Relaxed structures: HfNCl on CdI2

In the stack, the two sheets are strained by up to about 3% to share a cell.

The stack (Cd3Cl8Hf8I6N8), relaxed in r2SCAN+rVV10:
33
Lattice="7.2474 0 0 -3.6237 6.2764 0 0 0 27.2296" pbc="T T F"
I 2.416 0.001 6.971
I 6.039 2.091 6.97
I 2.416 4.184 6.972
Cd 0 0 8.726
Cd 3.624 2.091 8.726
Cd 0 4.184 8.727
I 1.202 2.097 10.483
I -2.407 4.182 10.475
I 1.205 6.273 10.487
Cl 2.128 1.211 14.069
Cl 5.75 1.222 14.063
Cl 0.309 4.353 14.056
Cl 3.924 4.357 14.078
Hf 0.309 2.262 15.843
Hf 3.933 2.262 15.845
Hf -1.502 5.4 15.844
Hf 2.122 5.4 15.844
N 0.309 0.171 16.272
N 3.934 0.169 16.272
N -1.502 3.308 16.272
N 2.12 3.307 16.272
N 0.31 2.262 17.975
N 3.934 2.262 17.975
N -1.502 5.401 17.975
N 2.122 5.4 17.975
Hf 0.31 0.17 18.404
Hf 3.934 0.17 18.403
Hf -1.501 3.308 18.403
Hf 2.122 3.308 18.403
Cl 2.123 1.217 20.184
Cl 5.747 1.217 20.184
Cl 0.311 4.355 20.184
Cl 3.935 4.355 20.184
